Relaxed point defects in TlIn2AlS4 (C2/c)

Each is one defect in a periodic cell, named by the atoms that it adds and removes. Nearby atoms may have rearranged, and its site needn't be the most stable one. Unless it was free, the lattice is the bulk crystal's, which may come from another functional.

One interstitial In atom (Al8In17S32Tl8, charge +1), relaxed in r2SCAN:
65
Lattice="10.6858 0 -0.2759 0 10.7013 0 -2.2947 0 15.2561" pbc="T T T"
In 4.587 0.527 -0.06
S 9.859 3.009 0.751
S 7.053 5.894 0.88
S 4.444 8.359 1.027
S 1.648 0.392 1.104
Tl 9.941 8.729 1.416
In 7.699 1.035 1.625
Tl 4.767 3.544 1.64
In 2.176 6.21 1.899
In 8.695 4.637 2.221
Al 5.96 7.267 2.292
Al 0.59 1.912 2.399
In 3.205 9.865 2.615
S 7.421 8.526 3.445
S 10.049 0.61 3.541
S 2.065 3.163 3.544
S 10.091 6.167 3.508
S 7.387 3.129 3.723
S 4.773 5.95 3.732
S 4.631 0.786 3.756
S 1.993 8.366 4.103
Al 8.834 1.924 4.958
In 6.107 9.98 4.981
In 0.791 4.641 5.107
Al 3.553 7.189 5.214
In 7.215 6.302 5.598
In 1.795 1.015 5.787
Tl 4.845 3.33 5.811
Tl -0.646 8.793 5.953
S 7.705 0.568 6.345
S 2.477 5.732 6.538
S 5.01 8.338 6.49
S -0.441 3.066 6.56
S 8.788 7.633 8.399
S 3.406 2.277 8.532
S 5.951 4.849 8.451
S 0.648 10.151 8.659
Tl 8.965 1.924 9.011
Tl 3.546 7.335 9.195
In 6.535 9.686 9.186
In 1.219 4.308 9.33
Al 4.851 3.443 9.81
In 7.591 6.029 9.854
Al -0.487 8.763 9.998
In 2.258 0.692 10.058
S 6.37 2.236 10.954
S 3.636 4.788 11.202
S 0.961 7.556 11.245
S 3.667 9.874 11.349
S -1.692 4.488 11.418
S 6.289 7.521 11.377
S -1.694 10.06 11.453
S 0.993 2.167 11.614
In 5.132 0.754 12.489
Al 7.737 8.748 12.575
Al 2.477 3.492 12.661
In -0.315 5.997 12.733
In 6.209 4.501 13.095
In 0.513 9.506 13.26
Tl 3.683 7.284 13.411
Tl -1.676 1.939 13.509
S 4.069 2.502 13.931
S 6.663 10.175 13.934
S 1.364 4.82 14.09
S -1.511 7.628 14.19

One interstitial In atom (Al8In17S32Tl8, charge +2, atomic moments summing to 0.6 μB), loosely relaxed in r2SCAN:
65
Lattice="10.6858 0 -0.2759 0 10.7013 0 -2.2947 0 15.2561" pbc="T T T"
S 10.163 3.349 0.821
S 7.066 5.89 0.821
S 4.435 8.326 0.943
S 1.758 0.618 1.008
In 6.339 10.27 1.096
Tl 10.175 8.847 1.339
In 8.312 1.614 1.527
Tl 4.72 3.496 1.472
In 2.086 6.109 1.881
In 8.771 4.908 2.273
Al 5.923 7.173 2.255
Al 0.819 2.06 2.436
In 3.166 9.939 2.456
S 7.415 8.615 3.151
S 4.928 0.745 3.287
S 7.487 3.217 3.605
S -0.556 0.753 3.725
S 2.241 3.254 3.662
S 4.754 5.962 3.734
S -0.459 6.318 3.848
S 2.039 8.542 4.083
Al 8.887 2.008 4.914
In 6.192 10.006 4.862
In 0.858 4.706 5.166
Al 3.569 7.295 5.152
Tl 4.825 3.322 5.744
In 7.091 6.335 5.897
In 1.732 1.054 6.02
Tl -0.621 8.799 5.972
S 7.732 0.622 6.232
S 5.048 8.457 6.405
S 2.528 5.866 6.539
S -0.424 3.122 6.57
S 8.747 7.556 8.361
S 3.325 2.273 8.49
S 5.906 4.806 8.466
S 0.547 10.15 8.641
Tl 8.866 1.883 9.053
Tl 3.509 7.24 9.226
In 6.313 9.782 9.345
In 1.093 4.364 9.448
Al 4.774 3.385 9.812
In 7.537 6.027 9.87
In 2.187 0.674 10.023
Al -0.574 8.726 9.986
S 6.238 2.133 10.982
S 8.875 4.469 11.209
S 0.891 7.492 11.176
S 3.644 9.835 11.239
S 8.891 10.016 11.153
S 3.586 4.66 11.287
S 6.226 7.465 11.429
S 0.887 2.154 11.543
In 4.97 0.7 12.579
Al 7.697 8.706 12.597
Al 2.36 3.374 12.738
In -0.384 6.012 12.737
In 6.15 4.417 13.06
Tl 3.556 7.228 13.29
In 0.631 9.643 13.278
Tl -1.671 1.889 13.449
S 6.581 10.122 13.96
S 3.74 2.21 14.094
S 1.271 4.798 14.094
S -1.554 7.615 14.221

S in place of one In atom (Al8In15S33Tl8, charge +1), loosely relaxed in r2SCAN:
64
Lattice="10.6858 0 -0.2759 0 10.7013 0 -2.2947 0 15.2561" pbc="T T T"
S 7.167 5.923 0.868
S 9.945 3.05 0.972
S 4.314 8.068 0.971
S 1.841 0.654 1.095
In 7.747 1.05 1.387
Tl 9.889 8.49 1.422
Tl 5.022 3.075 1.573
In 2.915 6.327 2.144
Al 6.071 7.255 2.27
In 8.671 4.644 2.35
In 3.288 9.937 2.427
Al 0.706 1.864 2.619
S 2.162 4.109 2.845
S 9.754 0.428 3.178
S 7.363 8.712 3.28
S 4.624 0.789 3.705
S 4.951 5.982 3.796
S 9.793 6.302 3.805
S 2.1 8.179 3.799
S 7.394 3.284 3.987
Al 8.82 1.753 4.726
S 1.685 1.746 4.827
In 0.93 4.949 4.893
In 6.137 10.04 4.978
Al 3.666 7.257 5.225
Tl 4.452 3.196 5.808
In 7.338 6.244 5.807
S 0.14 2.7 5.868
Tl -0.47 9.116 5.974
S 7.841 0.529 6.317
S 2.527 5.824 6.515
S 4.917 8.538 6.513
S 8.738 7.615 8.443
S 5.931 4.836 8.533
S 3.376 2.284 8.582
S 0.566 10.168 8.698
Tl 8.924 1.956 9.237
Tl 3.551 7.31 9.247
In 6.555 9.685 9.315
In 1.205 4.212 9.379
Al 4.816 3.42 9.877
In 7.552 6.034 9.95
Al -0.52 8.747 10.043
In 2.211 0.673 10.062
S 6.286 2.19 11.064
S 0.928 7.506 11.238
S 8.896 4.499 11.299
S 3.52 4.72 11.258
S 3.636 9.824 11.297
S 6.29 7.542 11.493
S -1.709 10.054 11.512
S 0.876 2.167 11.568
In 5.015 0.671 12.576
Al 2.339 3.426 12.736
Al 7.758 8.767 12.688
In -0.344 6.033 12.8
In 6.094 4.315 13.214
Tl 3.632 7.198 13.315
In 0.707 9.683 13.317
Tl -1.66 1.938 13.721
S 3.785 2.276 13.991
S 6.639 10.201 14.034
S 1.286 4.805 14.179
S -1.478 7.658 14.293

Al in place of one S atom (Al9In16S31Tl8, charge +1), loosely relaxed in r2SCAN:
64
Lattice="10.6858 0 -0.2759 0 10.7013 0 -2.2947 0 15.2561" pbc="T T T"
S 10.13 3.191 0.744
S 7.046 5.885 0.737
S 4.378 8.204 0.94
S 1.611 0.379 1.004
In 2.725 6.095 1.311
Tl 9.786 8.938 1.291
In 7.944 1.497 1.531
Tl 4.959 3.078 1.846
In 9.09 5.196 2.012
Al 5.973 7.158 2.219
Al 0.719 1.919 2.394
In 3.129 9.793 2.405
Al 0.67 6.395 3.131
S 7.483 8.294 3.442
S 10.023 0.713 3.484
S 4.672 5.861 3.562
S 4.572 0.581 3.693
S 2.25 2.902 3.681
S 7.749 3.645 3.658
S 1.821 8.237 4.04
In 6.198 9.9 4.843
Al 8.921 2.152 4.872
In 0.972 4.658 5.09
Al 3.537 7.067 5.145
In 1.798 0.97 5.745
In 7.074 6.235 5.699
Tl 5.002 3.204 5.903
S 7.609 0.786 6.136
Tl -0.731 9.16 6.178
S 4.94 8.351 6.337
S -0.29 3.072 6.574
S 2.777 5.578 6.605
S 8.71 7.641 8.437
S 3.322 2.349 8.577
S 5.882 4.836 8.576
S 0.502 10.216 8.74
Tl 8.861 1.911 8.984
Tl 3.589 7.243 9.096
In 1.085 4.43 9.428
In 6.43 9.731 9.363
Al 4.753 3.439 9.932
In 7.54 6.041 9.929
In 2.166 0.764 10.076
Al -0.574 8.763 10.07
S 6.227 2.177 11.068
S 8.939 4.495 11.199
S 0.904 7.524 11.222
S 8.899 10.066 11.22
S 3.582 9.887 11.286
S 3.548 4.747 11.388
S 6.252 7.55 11.448
S 0.885 2.23 11.651
In 4.922 0.73 12.61
In -0.419 6.088 12.746
Al 7.704 8.774 12.656
Al 2.356 3.449 12.831
In 6.033 4.352 13.232
Tl 3.687 7.373 13.317
In 0.703 9.745 13.324
Tl -1.759 1.946 13.545
S 6.545 10.175 13.981
S 3.763 2.305 14.125
S 1.187 4.886 14.239
S -1.574 7.641 14.286

Al in place of one S atom (Al9In16S31Tl8, charge +3), loosely relaxed in r2SCAN:
64
Lattice="10.6858 0 -0.2759 0 10.7013 0 -2.2947 0 15.2561" pbc="T T T"
S 9.838 3.197 0.687
S 4.74 8.731 0.826
S 1.736 0.645 0.922
S 6.994 6.034 0.944
Tl 10.114 8.817 1.365
Tl 4.752 3.654 1.549
In 7.703 1.106 1.6
In 1.856 5.82 1.945
In 8.673 4.811 2.241
Al 0.615 2.058 2.251
Al 5.897 7.483 2.278
In 3.393 10.116 2.267
S 7.377 8.668 3.517
S 2.004 3.251 3.556
S 4.514 6.258 3.634
S 7.384 3.27 3.694
S -0.409 6.187 3.72
S -0.463 0.791 3.82
S 4.5 0.988 3.902
S 2.046 9.054 4.146
Al 8.953 2.171 4.848
In 2.076 0.964 5.092
In 6.125 10.188 5.057
Al 3.349 7.47 5.181
In 0.345 4.348 5.364
In 6.926 6.567 5.556
Tl 4.672 3.829 5.704
Tl -0.631 8.587 5.746
S 7.915 0.753 6.252
S 2.182 5.962 6.42
S 4.919 8.506 6.485
Al 1.609 1.652 7.719
S 8.761 7.765 8.248
S 6.014 4.622 8.479
S 3.766 1.652 8.615
S 0.888 10.254 8.595
Tl 8.128 2.015 8.982
Tl 3.388 7.166 9.007
In 6.442 9.589 9.282
In 0.792 3.491 9.66
In 7.701 6.021 9.675
Al 4.722 3.372 9.837
Al -0.564 8.894 9.916
In 2.468 0.294 10.391
S 3.04 4.532 10.84
S -1.236 4.505 10.964
S 0.994 7.745 11.046
S 8.909 10.143 11.067
S 6.188 2.465 11.279
S 6.411 7.385 11.286
S 4.007 9.663 11.584
S 1.019 1.827 11.725
In -0.166 6.134 12.55
Al 7.8 8.727 12.482
Al 2.364 3.366 12.728
In 5.159 0.754 12.79
Tl -1.708 1.932 13.508
In 5.977 4.498 13.488
Tl 3.647 7.168 13.481
In 0.58 9.619 13.543
S 1.275 4.809 14.024
S 6.859 10.155 13.973
S 3.886 2.444 14.108
S -1.515 7.52 14.075

Al in place of one S atom (Al9In16S31Tl8, charge -1), relaxed in r2SCAN:
64
Lattice="10.6858 0 -0.2759 0 10.7013 0 -2.2947 0 15.2561" pbc="T T T"
S 10.02 3.178 0.699
S 7.038 5.838 0.757
S 4.236 8.203 0.841
S 1.605 0.437 1.031
Tl 9.804 8.858 1.438
In 7.83 1.495 1.577
Tl 4.927 3.288 1.65
In 2.261 5.913 1.763
In 9.174 5.2 2.114
Al 5.831 7.192 2.074
Al 0.644 1.972 2.373
In 3.125 9.777 2.391
S 7.217 8.573 3.176
S 9.96 0.714 3.426
S 4.768 5.85 3.575
S 4.423 0.705 3.685
S 2.062 3.125 3.65
S 7.719 3.577 3.709
S 1.934 8.153 4.015
Al -0.393 6.972 4.241
In 6.043 10.005 4.824
Al 8.884 2.09 4.91
Al 3.615 7.035 5.138
In 0.757 4.773 5.217
In 7.458 6.493 5.304
In 1.879 1.112 5.754
Tl 5.077 3.324 5.768
Tl -0.499 9.353 6.061
S 7.545 0.752 6.151
S 5.042 8.307 6.335
S -0.319 2.943 6.648
S 2.82 5.535 6.574
S 8.792 7.621 8.432
S 5.977 4.793 8.524
S 3.41 2.276 8.592
S 0.591 10.176 8.798
Tl 8.927 1.867 9.003
Tl 3.653 7.179 9.04
In 6.506 9.644 9.319
In 1.194 4.348 9.386
Al 4.851 3.409 9.894
In 7.607 6.018 9.901
In 2.252 0.7 10.122
Al -0.519 8.732 10.098
S 6.307 2.17 11.077
S 8.897 10.02 11.218
S 3.613 4.724 11.303
S 0.946 7.505 11.276
S 3.679 9.83 11.304
S 6.272 7.487 11.426
S -1.7 4.472 11.469
S 0.908 2.213 11.558
In 5.016 0.692 12.597
Al 2.38 3.434 12.731
Al 7.703 8.719 12.65
In -0.35 6.021 12.787
In 6.024 4.36 13.262
Tl 3.634 7.273 13.399
In 0.63 9.643 13.434
Tl -1.7 1.918 13.574
S 3.8 2.292 14.035
S 6.588 10.127 14.008
S 1.294 4.794 14.152
S -1.569 7.598 14.27

Al in place of one S atom (Al9In16S31Tl8, charge -3), relaxed in r2SCAN:
64
Lattice="10.6858 0 -0.2759 0 10.7013 0 -2.2947 0 15.2561" pbc="T T T"
S 9.772 2.861 0.738
S 6.87 5.842 0.936
S 4.424 8.335 1.121
S 1.603 0.427 1.226
In 7.442 1.322 1.541
Tl 5.016 3.517 1.452
Tl 9.455 9.324 1.651
In 2.628 5.445 2.021
In 9.236 5.175 2.06
Al 5.867 7.201 2.406
Al 0.486 1.922 2.496
In 3.269 9.939 2.566
Al 0.602 7.189 3.066
S 7.372 8.365 3.63
S 4.782 0.785 3.696
S 1.811 3.257 3.709
S 10.041 0.709 3.813
S 7.549 3.46 3.792
S 4.763 5.968 3.974
S 2.208 8.672 4.452
Al 8.776 2.128 5.07
In 0.514 5.2 5.051
In 6.124 9.968 5.069
In 7.667 5.788 5.479
Al 3.65 7.242 5.48
Tl 4.941 3.173 5.668
In 1.676 1.344 5.844
Tl -0.612 8.709 5.77
S 7.515 0.816 6.412
S -0.531 3.315 6.682
S 2.507 5.774 6.701
S 5.045 8.489 6.736
S 8.782 7.589 8.316
S 5.985 4.787 8.391
S 3.44 2.271 8.485
S 0.643 10.076 8.519
Tl 8.988 1.884 9.035
In 1.196 4.352 9.123
Tl 3.572 7.215 9.231
In 6.514 9.675 9.155
Al 4.874 3.413 9.769
In 7.588 6.009 9.797
In 2.231 0.644 9.917
Al -0.478 8.712 9.9
S 6.353 2.212 10.952
S 8.928 4.443 11.104
S 0.961 7.484 11.105
S 3.676 9.79 11.113
S 3.672 4.699 11.203
S 6.288 7.481 11.318
S 0.901 2.088 11.417
S -1.621 10.001 11.381
In 5.048 0.647 12.365
Al 2.393 3.343 12.512
Al 7.782 8.696 12.473
In -0.351 5.991 12.616
In 6.001 4.287 13.101
In 0.645 9.552 13.247
S 6.684 10.172 13.75
S 3.799 2.191 13.83
Tl 3.454 7.165 13.792
Tl -1.729 1.747 13.867
S 1.326 4.74 13.898
S -1.515 7.578 14.117

Al in place of one S atom (Al9In16S31Tl8, charge +2, atomic moments summing to 0.5 μB), loosely relaxed in r2SCAN:
64
Lattice="10.6858 0 -0.2759 0 10.7013 0 -2.2947 0 15.2561" pbc="T T T"
S 10.121 3.186 0.748
S 7.237 6.011 0.779
S 4.436 8.23 0.921
S 1.586 0.349 1.011
In 2.821 6.14 1.232
Tl 9.791 8.846 1.245
In 7.93 1.429 1.492
Tl 4.937 3.046 1.838
In 9.093 5.043 2.132
Al 6.03 7.2 2.233
Al 0.689 1.888 2.385
In 3.148 9.796 2.391
Al 0.775 6.427 3.003
S 10.015 0.681 3.489
S 4.692 5.869 3.511
S 7.5 8.359 3.469
S 2.199 2.977 3.635
S 4.542 0.603 3.702
S 7.677 3.584 3.668
S 1.833 8.239 4.034
Al 8.886 2.106 4.864
In 6.172 9.927 4.863
In 0.945 4.617 5.093
Al 3.559 7.076 5.096
In 7.077 6.277 5.744
In 1.741 1.021 5.779
Tl 5.017 3.18 5.972
S 7.594 0.782 6.169
Tl -0.76 9.107 6.192
S 4.942 8.33 6.334
S -0.346 3.104 6.547
S 2.691 5.62 6.534
S 8.698 7.643 8.429
S 3.326 2.336 8.582
S 5.862 4.834 8.581
S 0.507 10.22 8.731
Tl 8.829 1.916 9.039
Tl 3.547 7.264 9.124
In 6.396 9.748 9.371
In 1.088 4.423 9.482
Al 4.749 3.428 9.943
In 7.528 6.047 9.921
In 2.169 0.753 10.081
Al -0.582 8.769 10.057
S 6.226 2.168 11.083
S 8.935 4.499 11.189
S 0.902 7.532 11.21
S 8.889 10.075 11.208
S 3.586 9.881 11.307
S 3.548 4.743 11.397
S 6.253 7.549 11.457
S 0.895 2.233 11.659
In 4.925 0.726 12.637
In -0.42 6.095 12.728
Al 7.714 8.773 12.654
Al 2.372 3.439 12.844
In 6.047 4.372 13.232
Tl 3.713 7.378 13.296
In 0.704 9.76 13.311
Tl -1.742 1.959 13.491
S 6.562 10.163 14.005
S 3.766 2.299 14.153
S 1.171 4.878 14.24
S -1.552 7.646 14.28

Al in place of one S atom (Al9In16S31Tl8, charge -2, atomic moments summing to 0.4 μB), relaxed in r2SCAN:
64
Lattice="10.6858 0 -0.2759 0 10.7013 0 -2.2947 0 15.2561" pbc="T T T"
S 9.854 3.003 0.749
S 6.81 5.776 0.892
S 4.34 8.294 1.084
S 1.633 0.46 1.188
Tl 4.941 3.439 1.471
Tl 9.662 9.183 1.534
In 7.674 1.362 1.605
In 2.633 5.526 1.889
In 9.106 5.213 2.132
Al 5.845 7.194 2.325
Al 0.561 1.984 2.463
In 3.243 9.919 2.561
Al 0.625 7.044 3.144
S 7.387 8.377 3.479
S 4.751 0.768 3.695
S 10.035 0.752 3.692
S 1.907 3.28 3.686
S 7.497 3.442 3.782
S 4.74 5.974 3.914
S 2.117 8.634 4.432
Al 8.784 2.13 5.025
In 6.158 9.956 4.99
In 0.576 5.134 5.122
Al 3.622 7.233 5.443
In 7.43 5.947 5.477
Tl 4.801 3.244 5.651
In 1.653 1.352 5.833
Tl -0.716 8.885 5.936
S 7.679 0.663 6.348
S -0.513 3.291 6.647
S 5.11 8.423 6.634
S 2.578 5.732 6.712
S 8.79 7.575 8.343
S 5.99 4.766 8.405
S 3.428 2.257 8.494
S 0.641 10.071 8.556
Tl 8.977 1.9 9.058
In 1.202 4.352 9.214
Tl 3.599 7.231 9.227
In 6.512 9.679 9.189
Al 4.869 3.395 9.781
In 7.579 5.996 9.817
In 2.238 0.642 9.95
Al -0.481 8.705 9.938
S 6.335 2.186 10.976
S 8.926 4.439 11.127
S 0.961 7.48 11.139
S 3.658 4.688 11.207
S 3.662 9.797 11.175
S 6.284 7.484 11.333
S -1.648 10.002 11.394
S 0.912 2.087 11.456
In 5.026 0.658 12.434
Al 7.769 8.7 12.501
Al 2.398 3.35 12.558
In -0.36 5.994 12.642
In 6.028 4.31 13.12
In 0.642 9.568 13.302
Tl 3.484 7.157 13.684
Tl -1.721 1.785 13.781
S 6.676 10.168 13.802
S 3.81 2.228 13.903
S 1.322 4.754 13.926
S -1.531 7.579 14.142

Al in place of one In atom (Al9In15S32Tl8, charge +2), loosely relaxed in r2SCAN:
64
Lattice="10.6858 0 -0.2759 0 10.7013 0 -2.2947 0 15.2561" pbc="T T T"
S 9.889 3.004 0.753
S 7.116 5.92 0.864
S 4.617 8.425 0.928
S 1.771 0.478 0.985
Tl 10.064 8.676 1.315
Tl 4.831 3.612 1.443
In 7.301 0.815 1.465
In 2.547 6.478 1.666
Al 0.643 1.877 2.238
In 8.7 4.608 2.2
Al 6.067 7.329 2.277
In 3.392 9.989 2.422
S 7.495 8.629 3.432
S 9.97 6.26 3.485
S 4.762 0.892 3.631
S 2.08 3.112 3.668
S 7.419 3.133 3.734
S 4.872 6.019 3.715
S 2.1 8.487 3.911
S -0.372 0.614 4
Al 8.761 1.934 4.981
In 0.841 5.019 5.03
In 6.13 10.055 4.956
Al 0.99 1.914 5.136
Al 3.612 7.327 5.098
In 7.158 6.45 5.681
Tl 4.986 3.375 5.897
Tl -0.517 8.691 6.121
S 7.775 0.56 6.376
S -0.272 3.082 6.495
S 2.538 5.882 6.474
S 4.992 8.46 6.456
S 8.775 7.588 8.425
S 3.38 2.263 8.475
S 5.946 4.787 8.519
S 0.594 10.141 8.638
Tl 8.947 1.857 9.244
Tl 3.597 7.282 9.296
In 6.507 9.672 9.332
In 1.195 4.337 9.533
Al 4.815 3.353 9.834
In 7.585 5.999 9.905
In 2.259 0.662 9.984
Al -0.486 8.728 10.02
S 6.279 2.122 11.032
S 8.952 4.457 11.228
S 0.959 7.471 11.205
S 3.622 4.631 11.314
S 3.623 9.818 11.303
S 6.292 7.475 11.448
S -1.706 10.007 11.475
S 0.961 2.108 11.569
In 5.018 0.652 12.596
Al 7.757 8.711 12.638
Al 2.417 3.341 12.767
In -0.335 6.015 12.766
In 6.159 4.367 13.129
In 0.821 9.714 13.289
Tl 3.652 7.225 13.387
Tl -1.677 1.863 13.51
S 6.633 10.119 13.986
S 3.821 2.204 14.124
S 1.311 4.761 14.112
S -1.515 7.586 14.264

Al in place of one In atom (Al9In15S32Tl8, charge +1, atomic moments summing to 0.4 μB), loosely relaxed in r2SCAN:
64
Lattice="10.6858 0 -0.2759 0 10.7013 0 -2.2947 0 15.2561" pbc="T T T"
S 9.973 3.109 0.753
S 7.098 5.909 0.871
S 4.587 8.426 0.903
S 1.756 0.532 1.002
Tl 10.083 8.754 1.367
Tl 4.768 3.593 1.467
In 7.327 0.839 1.637
In 2.46 6.473 1.704
In 8.725 4.645 2.216
Al 0.632 1.924 2.315
Al 6.025 7.324 2.252
In 3.395 10.027 2.392
S 7.481 8.591 3.412
S 4.877 0.88 3.543
S 10.044 6.242 3.524
S 2.075 3.037 3.734
S 4.826 6.023 3.696
S 7.435 3.184 3.766
S -0.451 0.648 3.931
S 2.109 8.538 3.899
Al 8.824 1.951 4.965
In 6.154 10.034 4.964
In 0.821 4.828 5.062
Al 3.582 7.333 5.093
Al 1.223 1.561 5.341
In 7.184 6.401 5.612
Tl 4.861 3.352 5.863
Tl -0.441 8.742 6.047
S 7.773 0.577 6.353
S 4.983 8.455 6.445
S -0.248 3 6.501
S 2.478 5.917 6.457
S 8.769 7.597 8.406
S 3.394 2.274 8.509
S 5.944 4.782 8.512
S 0.591 10.147 8.647
Tl 8.94 1.873 9.19
Tl 3.588 7.266 9.246
In 6.513 9.672 9.302
In 1.219 4.31 9.48
Al 4.826 3.366 9.855
In 7.584 6.005 9.887
In 2.252 0.662 9.994
Al -0.499 8.733 10.01
S 6.285 2.135 11.052
S 8.941 4.465 11.219
S 0.951 7.489 11.202
S 8.96 10.019 11.174
S 3.623 4.661 11.309
S 3.628 9.825 11.305
S 6.284 7.485 11.423
S 0.953 2.128 11.558
In 5.01 0.662 12.609
Al 7.742 8.725 12.616
In -0.342 6.021 12.748
Al 2.412 3.363 12.752
In 6.133 4.353 13.159
In 0.763 9.698 13.293
Tl 3.658 7.236 13.385
Tl -1.689 1.864 13.553
S 6.639 10.127 13.979
S 3.816 2.237 14.108
S 1.31 4.784 14.099
S -1.519 7.61 14.235

Tl in place of one S atom (Al8In16S31Tl9, charge +1), loosely relaxed in r2SCAN:
64
Lattice="10.6858 0 -0.2759 0 10.7013 0 -2.2947 0 15.2561" pbc="T T T"
S 9.919 2.967 0.784
S 1.786 0.458 0.93
S 4.63 8.276 0.882
Tl 10.173 9.131 0.906
S 7.5 5.964 1.133
Tl 4.922 3.383 1.632
In 2.504 6.36 1.642
In 7.683 0.981 1.722
Al 0.68 1.838 2.341
Al 6.089 7.259 2.296
In 3.472 9.98 2.285
In 9.037 4.537 2.54
S 10.11 0.578 3.539
S 2.151 3.056 3.516
S 7.376 8.667 3.457
Tl 10.079 7.484 3.557
S 4.746 0.83 3.68
S 4.799 5.948 3.667
S 7.416 3.101 3.825
S 2.16 8.589 3.87
In 0.547 4.541 4.766
Al 8.865 1.86 5.004
Al 3.483 7.226 5.044
In 6.049 9.999 5.064
In 1.842 0.973 5.646
Tl 4.594 3.391 5.74
In 7.043 6.351 5.696
S 2.12 5.888 6.207
S 7.72 0.51 6.418
Tl -0.695 9.168 6.448
S -0.349 2.977 6.54
S 4.931 8.265 6.456
S 8.776 7.608 8.435
S 3.41 2.288 8.532
S 5.938 4.815 8.468
S 0.642 10.135 8.741
Tl 8.941 1.989 9.065
Tl 3.465 7.243 9.168
In 1.204 4.348 9.302
In 6.475 9.721 9.292
Al 4.834 3.423 9.854
In 7.551 6.006 9.894
In 2.264 0.736 10.07
Al -0.509 8.73 10.066
S 6.301 2.196 11.038
S 8.947 10.075 11.143
S 8.961 4.486 11.178
S 0.973 7.517 11.233
S 3.616 4.723 11.287
S 3.622 9.837 11.311
S 6.246 7.523 11.362
S 0.92 2.21 11.546
In 4.97 0.745 12.547
Al 7.74 8.736 12.52
Al 2.401 3.43 12.727
In -0.312 6.011 12.726
In 6.037 4.341 13.284
In 0.745 9.708 13.309
Tl 3.776 7.223 13.433
Tl -1.695 1.963 13.528
S 6.614 10.151 13.858
S 3.816 2.302 14.063
S 1.323 4.824 14.127
S -1.544 7.626 14.162

Tl in place of one S atom (Al8In16S31Tl9, charge +3), loosely relaxed in r2SCAN:
64
Lattice="10.6858 0 -0.2759 0 10.7013 0 -2.2947 0 15.2561" pbc="T T T"
S 9.958 3.073 0.806
S 6.957 5.833 0.823
S 4.485 8.313 0.885
S 1.749 0.591 0.994
In 7.78 0.972 1.134
In 2.579 6.356 1.298
Tl 10.088 8.785 1.553
Tl 4.735 3.292 1.792
In 8.655 4.662 2.129
Al 5.981 7.257 2.245
In 3.336 9.991 2.301
Al 0.677 1.939 2.434
S 7.448 8.531 3.37
S 9.863 6.305 3.501
S 2.131 3.086 3.718
S 4.636 0.774 3.785
S 4.871 6.033 3.796
S -0.483 0.655 3.92
S 7.427 3.413 3.941
In 1.356 5.35 4.046
S 2.089 8.584 3.964
Al 8.49 1.633 4.563
In 6.173 9.916 4.921
Al 3.594 7.334 5.128
In 7.498 6.201 5.52
In 2.74 10.67 5.838
Tl 4.783 3.51 5.94
Tl -0.538 8.857 6.105
S 7.735 0.547 6.294
S 2.323 5.894 6.262
S 4.687 8.727 6.522
Tl 0.993 2.473 6.643
S 8.656 7.718 8.442
S 3.505 2.156 8.544
S 5.838 4.898 8.571
S 0.519 10.227 8.717
Tl 3.488 7.196 9.219
Tl 8.743 1.837 9.276
In 6.452 9.707 9.409
In 0.807 4.538 9.694
Al 4.766 3.44 9.906
In 7.518 6.092 9.92
In 2.192 0.731 10.076
Al -0.57 8.777 10.059
S 6.25 2.246 11.125
S 0.9 7.453 11.146
S 3.495 4.695 11.345
S 3.568 9.844 11.336
S -1.678 4.543 11.394
S 6.291 7.561 11.524
S 0.892 2.188 11.645
S -1.708 10.068 11.572
In 4.962 0.702 12.587
Al 7.753 8.781 12.73
Al 2.35 3.417 12.843
In -0.386 6.097 12.792
In 5.981 4.389 13.238
Tl 3.666 7.296 13.336
In 0.823 9.831 13.311
Tl -1.724 2.003 13.574
S 6.58 10.213 14.037
S 3.802 2.275 14.138
S 1.2 4.837 14.211
S -1.519 7.623 14.353

Tl in place of one S atom (Al8In16S31Tl9, charge -1), loosely relaxed in r2SCAN:
64
Lattice="10.6858 0 -0.2759 0 10.7013 0 -2.2947 0 15.2561" pbc="T T T"
S 10.006 3.138 0.642
S 6.963 5.803 0.737
S 4.267 8.204 0.838
S 1.604 0.391 0.99
Tl 9.861 8.86 1.364
In 7.784 1.541 1.597
Tl 4.878 3.353 1.577
In 2.173 6.059 1.87
In 9.173 5.197 2.029
Al 5.839 7.182 2.091
Al 0.631 1.938 2.31
In 3.191 9.82 2.365
S 7.24 8.535 3.207
S 9.937 0.717 3.388
S 4.534 0.752 3.605
S 2.12 3.037 3.559
S 4.748 5.888 3.626
S 7.739 3.599 3.734
S 1.991 8.296 3.999
Tl 9.951 6.979 4.288
In 6.075 10.011 4.801
Al 8.896 2.093 4.906
Al 3.564 7.124 5.144
In 0.813 4.626 5.175
In 7.018 6.396 5.52
In 1.972 1.044 5.622
Tl 5.078 3.25 5.72
S 7.512 0.794 6.158
Tl -0.544 9.621 6.22
S 4.99 8.396 6.36
S 2.822 5.583 6.562
S -0.244 2.773 6.661
S 8.827 7.637 8.419
S 3.453 2.278 8.544
S 6.021 4.801 8.503
S 0.658 10.152 8.827
Tl 8.979 1.877 9.007
Tl 3.647 7.184 9.064
In 1.23 4.347 9.288
In 6.516 9.691 9.337
Al 4.882 3.41 9.862
In 7.635 6.041 9.891
In 2.321 0.719 10.103
Al -0.487 8.72 10.106
S 6.332 2.173 11.055
S 8.937 10.021 11.217
S 3.634 4.726 11.257
S 0.976 7.492 11.273
S 3.729 9.836 11.282
S 6.295 7.503 11.412
S 0.94 2.216 11.507
S -1.69 4.477 11.453
In 5.042 0.706 12.593
Al 7.73 8.725 12.639
Al 2.398 3.443 12.688
In -0.333 6.014 12.775
In 6.043 4.362 13.233
Tl 3.637 7.251 13.432
In 0.663 9.641 13.429
Tl -1.651 1.928 13.544
S 3.811 2.304 14.006
S 6.624 10.145 13.989
S 1.313 4.784 14.122
S -1.544 7.599 14.257
